Relaxed surfaces of HfSc4N4 (C2/m)

Miller indices refer to the conventional cell with roughly a = 10.6 Å, b = 3.2 Å, c = 7.8 Å, beta = 119.5°. A slab's termination, or an adsorbate's site, needn't be the most stable one. Unless it was free, the lattice is the bulk crystal's, which may come from another functional.

A (31-2) slab (5 Hf, 20 N and 20 Sc atoms), relaxed in r2SCAN:
45
Lattice="7.1199 0 0 -0.0326 7.157 0 0 0 24.2396" pbc="T T F"
Sc 5.633 4.399 7.485
N 2.144 0.689 7.621
Sc 4.17 1.424 7.647
N 3.549 3.613 7.594
N 0.698 4.999 7.598
N 4.933 6.418 7.591
Sc 1.482 2.908 7.68
Hf 2.824 5.714 7.731
Sc 0.02 7.044 7.66
N 4.269 1.439 9.822
N 2.827 5.731 9.813
Sc 4.964 6.523 9.787
N -0.033 7.141 9.833
Hf 2.126 0.716 9.88
Sc 6.428 2.048 9.924
N 1.42 2.846 9.853
Sc 3.516 3.563 9.874
Sc 0.713 4.999 9.895
Sc 4.258 1.497 12.022
N 2.142 0.718 12.109
N 6.402 2.128 12.115
Hf 1.419 2.849 12.12
N 3.556 3.57 12.125
N 0.696 4.981 12.131
Sc 2.779 5.709 12.106
Sc 0.026 7.147 12.133
Sc 5.7 4.202 12.217
Sc 2.125 0.7 14.344
Sc 3.531 3.65 14.316
Sc 6.443 2.136 14.365
N 1.418 2.853 14.386
N 5.689 4.26 14.418
Hf 0.712 4.983 14.36
N 2.838 5.715 14.406
N -0.021 7.125 14.427
Sc 4.961 6.333 14.453
Hf -0.018 7.142 16.509
N 2.14 0.699 16.641
N 6.409 2.085 16.646
Sc 1.356 2.791 16.559
Sc 5.788 4.274 16.593
N 0.694 5.01 16.619
Sc 2.785 5.812 16.58
N 4.993 6.438 16.649
Sc 4.325 1.3 16.755

A (001) slab (2 Hf, 8 N and 8 Sc atoms), relaxed in r2SCAN:
18
Lattice="3.1998 0 0 -1.5999 5.3091 0 0 0 27.1333" pbc="T T F"
Sc -0.001 3.016 7.556
N 1.599 4.267 8.175
Sc 1.599 0.441 8.809
N -0.001 1.942 9.464
Hf 1.599 3.358 10.189
N 0 4.804 10.831
Sc -0.001 0.954 11.454
N 1.6 2.402 12.212
Sc 0 3.743 12.845
Sc 1.6 1.566 14.288
N 0 2.907 14.921
Sc 1.601 4.355 15.679
N 1.6 0.505 16.302
Hf 0.001 1.951 16.944
N 1.601 3.367 17.669
Sc 0.001 4.868 18.325
N 0.001 1.042 18.958
Sc 1.6 2.293 19.578

A (101) slab (5 Hf, 20 N and 20 Sc atoms), relaxed in r2SCAN:
45
Lattice="3.1998 0 0 0 16.0351 0 0 0 24.095" pbc="T T F"
N 1.6 4.846 7.536
N 1.6 11.196 7.55
Sc 0 12.744 7.541
Sc 0 3.425 7.551
Sc 0 6.504 7.624
N 1.6 8.08 7.579
N 1.6 14.388 7.583
Sc 0 15.815 7.596
Hf 0 9.637 7.702
N 0 3.239 9.719
Sc 1.6 1.62 9.798
Hf 1.6 4.829 9.798
N 0 6.409 9.789
Sc 1.6 7.999 9.813
N 0 9.645 9.787
Sc 1.6 14.524 9.834
N 0 16.007 9.762
Sc 1.6 11.159 9.866
Sc 0 3.18 11.939
Hf 0 0.008 12.048
N 1.6 1.584 12.013
N 1.6 4.798 12.02
Sc 0 6.279 12.046
Sc 0 9.772 12.049
N 1.6 11.253 12.076
N 1.6 14.468 12.082
Sc 0 12.871 12.156
Sc 1.6 4.892 14.229
N 0 0.045 14.333
Sc 1.6 1.527 14.261
N 0 6.407 14.308
Sc 1.6 8.053 14.282
N 0 9.643 14.306
Hf 1.6 11.223 14.297
Sc 1.6 14.432 14.297
N 0 12.813 14.376
Hf 0 6.414 16.393
Sc 0 0.236 16.499
N 1.6 1.664 16.512
N 1.6 4.856 16.545
N 1.6 7.971 16.516
Sc 0 9.547 16.471
Sc 0 12.626 16.544
Sc 0 3.308 16.554
N 1.6 11.205 16.559

A (201) slab (4 Hf, 16 N and 16 Sc atoms), relaxed in r2SCAN:
36
Lattice="3.1998 0 0 1.5999 11.4494 0 0 0 26.9112" pbc="T T F"
Sc 3.2 1.071 7.554
N 3.2 11.133 7.835
Sc 1.6 9.524 8.121
N 3.2 8.024 8.434
Hf 1.6 6.535 8.876
N 3.2 5.006 9.077
Sc 1.6 3.451 9.301
N 3.2 1.744 9.606
Sc 1.6 0.31 9.985
Sc 3.2 8.435 10.708
N 1.6 6.937 10.931
Sc 3.2 5.316 11.249
N 1.6 3.756 11.528
Hf 3.2 2.222 11.837
N 1.6 0.662 12.178
Sc 1.6 10.557 12.584
N 3.2 8.965 12.853
Sc 1.6 7.518 13.135
Sc 1.6 4.095 13.776
N 3.2 2.648 14.058
Sc 1.6 1.056 14.327
N 1.6 10.95 14.733
Hf 3.2 9.39 15.074
N 1.6 7.857 15.383
Sc 3.2 6.297 15.663
N 1.6 4.675 15.98
Sc 3.2 3.177 16.203
Sc 1.6 11.302 16.927
N 3.2 9.869 17.305
Sc 1.6 8.161 17.61
N 3.2 6.607 17.834
Hf 1.6 5.077 18.035
N 3.2 3.588 18.477
Sc 1.6 2.088 18.79
N 3.2 0.479 19.076
Sc 3.2 10.541 19.357

A (20-5) slab (7 Hf, 28 N and 28 Sc atoms), relaxed in r2SCAN:
63
Lattice="3.1998 0 0 -1.5999 23.6366 0 0 0 29.4907" pbc="T T F"
Sc 0 4.4 7.744
N 1.6 5.523 8.493
Sc 1.6 9.698 9.071
N 0 3.104 9.309
Sc 0 6.867 9.522
N 0 10.727 10.032
Hf 1.6 4.208 10.291
N 1.6 8.122 10.584
Sc 0 14.806 10.638
Sc 0 1.643 10.78
Sc 1.6 11.965 11.063
N 0 5.436 11.263
N 1.6 15.817 11.594
Hf 0 9.274 11.689
N 1.6 2.68 11.847
N 0 13.225 12.136
Sc 1.6 19.883 12.128
Sc 1.6 6.633 12.242
Sc 0 17.048 12.639
N 1.6 10.474 12.721
Sc 0 3.829 12.926
N 0 20.885 13.092
Hf 1.6 14.37 13.26
N 0 7.793 13.379
Sc 1.6 1.304 13.592
Sc 0 11.697 13.743
N 1.6 18.287 13.668
Sc 1.6 22.113 14.134
N 0 15.561 14.317
Sc 1.6 8.883 14.359
N 0 2.411 14.618
Hf 0 19.446 14.745
N 1.6 12.844 14.873
Sc 0 6.372 15.132
N 0 23.33 15.174
Sc 1.6 16.778 15.357
Sc 1.6 3.558 15.748
N 1.6 20.605 15.823
Sc 0 13.951 15.899
N 1.6 7.461 16.112
Hf 0 0.885 16.231
N 0 18.007 16.399
Sc 1.6 11.426 16.564
N 0 4.781 16.77
Sc 0 21.844 16.852
Sc 0 8.622 17.249
N 1.6 2.03 17.355
Sc 1.6 19.009 17.363
N 0 12.575 17.643
Hf 1.6 5.981 17.802
N 1.6 23.074 17.896
N 1.6 9.819 18.228
Sc 0 3.29 18.428
Sc 1.6 13.612 18.711
Sc 1.6 0.449 18.852
N 0 7.133 18.906
Hf 0 11.047 19.199
N 1.6 4.528 19.458
Sc 1.6 8.388 19.969
N 1.6 12.151 20.182
Sc 0 5.557 20.42
N 0 9.732 20.997
Sc 1.6 10.855 21.747

A (20-1) slab (3 Hf, 12 N and 12 Sc atoms), relaxed in r2SCAN:
27
Lattice="3.1998 0 0 1.5999 6.9378 0 0 0 29.5852" pbc="T T F"
Sc 3.2 2.372 7.607
N 3.2 4.332 8.216
Sc 3.2 6.451 8.551
N 1.6 1.864 9.002
Hf 1.6 4.019 9.616
N 1.6 6.204 10.059
Sc 3.2 1.431 10.481
N 3.2 3.631 11.172
Sc 3.2 5.79 11.676
Sc 1.6 3.311 12.702
N 1.6 5.453 13.251
Sc 3.2 0.678 13.87
N 3.2 2.887 14.277
Hf 3.2 5.079 14.793
N 1.6 0.333 15.308
Sc 1.6 2.542 15.716
N 1.6 4.705 16.335
Sc 1.6 6.847 16.883
Sc 3.2 4.368 17.909
N 3.2 6.527 18.413
Sc 1.6 1.789 19.104
N 1.6 3.954 19.526
Hf 1.6 6.139 19.969
N 3.2 1.356 20.583
Sc 3.2 3.707 21.034
N 3.2 5.826 21.369
Sc 1.6 0.848 21.978

A (51-3) slab (7 Hf, 28 N and 28 Sc atoms), relaxed in r2SCAN:
63
Lattice="7.1199 0 0 -0.7516 9.5716 0 0 0 26.5529" pbc="T T F"
Sc 4.11 8.65 7.551
N 2.174 7.98 7.783
Sc 0.091 7.366 7.936
N 4.926 6.739 8.026
Sc 5.656 4.763 8.42
N 0.69 5.371 8.391
Hf 2.826 6.039 8.384
N 3.558 4.012 8.728
Sc 1.471 3.358 8.967
Sc 4.173 1.988 9.256
N 2.131 1.274 9.445
Sc 0.039 0.519 9.558
N 4.206 9.426 9.586
Hf 2.087 8.768 9.843
N -0.02 8.039 9.985
Sc 4.985 7.403 10.138
N 2.836 6.624 10.379
Sc 0.709 5.929 10.614
Sc 3.519 4.529 10.95
N 1.413 3.836 11.093
N 4.266 2.45 11.394
Sc 6.427 3.076 11.35
Hf 2.131 1.754 11.608
N -0.002 1.047 11.736
Sc 4.984 0.414 11.777
N 2.104 9.256 12.056
Sc 0.02 8.566 12.255
Sc 2.788 7.171 12.579
N 0.7 6.461 12.78
Sc 5.7 5.726 13.043
N 3.559 5.079 13.11
Hf 1.419 4.377 13.276
N 6.399 3.674 13.443
Sc 4.258 3.027 13.51
N 2.138 2.292 13.773
Sc 0.05 1.583 13.974
Sc 2.818 0.187 14.298
N -0.017 9.069 14.497
N 2.84 7.706 14.817
Sc 4.974 8.34 14.776
Hf 0.707 7 14.945
Sc 3.531 5.677 15.203
N 5.692 6.303 15.158
N 1.425 4.918 15.46
Sc 6.439 4.224 15.603
Sc 2.129 2.824 15.939
N 0.002 2.13 16.174
Sc 4.973 1.35 16.415
N 2.859 0.714 16.568
Hf -0.001 9.557 16.71
Sc 2.799 8.234 16.995
N 5 8.899 16.967
N 0.707 7.479 17.108
Sc 5.785 6.765 17.297
Sc 1.367 5.396 17.585
N 6.4 4.741 17.825
Sc 4.303 3.991 18.133
Hf 0.012 2.715 18.169
N 2.148 3.382 18.162
N 5.032 2.014 18.527
Sc 2.748 1.387 18.617
N 0.665 0.773 18.77
Sc 5.848 0.104 19.002

A (10-2) slab (6 Hf, 24 N and 24 Sc atoms), relaxed in r2SCAN:
54
Lattice="3.1998 0 0 0 18.6143 0 0 0 29.9399" pbc="T T F"
Sc 0 4.766 7.727
N 1.6 5.826 8.565
N 0 3.349 9.181
Sc 1.6 9.934 9.48
Sc 0 7.079 9.701
Hf 1.6 4.369 10.249
Sc 0 1.774 10.531
N 0 10.884 10.522
N 1.6 8.244 10.86
N 0 5.515 11.318
Sc 0 14.906 11.456
N 1.6 2.719 11.677
Sc 1.6 12.03 11.651
Hf 0 9.301 12.056
Sc 1.6 6.626 12.393
N 1.6 15.819 12.499
Sc 0 3.779 12.847
N 0 13.198 12.82
N 1.6 10.412 13.181
Sc 1.6 1.211 13.307
N 0 7.689 13.621
Sc 0 16.963 13.629
Hf 1.6 14.242 14.033
Sc 0 11.546 14.302
N 0 2.233 14.418
Sc 1.6 8.696 14.686
N 1.6 18.098 14.758
N 0 15.345 15.182
Sc 0 6.133 15.254
N 1.6 12.595 15.522
Sc 1.6 3.283 15.638
Hf 0 0.586 15.907
N 1.6 7.139 16.319
Sc 1.6 16.479 16.311
Sc 0 13.617 16.633
N 0 4.416 16.759
N 1.6 1.631 17.12
Sc 1.6 11.049 17.093
N 0 17.624 17.441
Sc 0 8.203 17.547
Hf 1.6 5.527 17.884
Sc 0 2.798 18.288
N 0 12.109 18.263
Sc 1.6 18.536 18.484
N 1.6 9.314 18.622
N 0 6.584 19.079
N 1.6 3.944 19.418
Sc 1.6 13.055 19.409
Hf 0 10.459 19.691
Sc 1.6 7.749 20.239
Sc 0 4.894 20.459
N 1.6 11.479 20.759
N 0 9.002 21.375
Sc 1.6 10.062 22.213

A (20-3) slab (4 Hf, 16 N and 16 Sc atoms), relaxed in r2SCAN:
36
Lattice="3.1998 0 0 -1.5999 13.8082 0 0 0 27.8624" pbc="T T F"
Sc 0 5.356 7.688
N 1.6 6.279 8.674
N 0 3.734 8.913
Sc 0 1.976 10.016
Sc 0 7.349 9.987
Hf 1.6 4.584 10.12
Sc 1.6 10.218 10.194
N 1.6 2.741 11.292
N 0 5.563 11.341
N 1.6 8.335 11.306
N 0 10.971 11.359
Sc 0 3.621 12.597
Sc 1.6 6.511 12.581
Sc 1.6 11.947 12.639
Sc 1.6 1.01 12.697
Hf 0 9.201 12.656
N 0 1.86 13.93
N 0 7.384 13.932
N 0 12.912 13.904
N 1.6 10.14 13.958
Hf 0 0.043 15.206
Sc 1.6 8.233 15.166
Sc 0 11.105 15.223
Sc 1.6 2.732 15.282
Sc 0 5.623 15.265
N 0 3.681 16.522
N 1.6 12.08 16.504
N 1.6 0.909 16.556
N 1.6 6.502 16.57
Hf 1.6 4.66 17.742
Sc 0 12.833 17.668
Sc 0 7.267 17.846
Sc 0 1.895 17.875
N 0 5.51 18.95
N 1.6 2.965 19.188
Sc 0 3.887 20.175
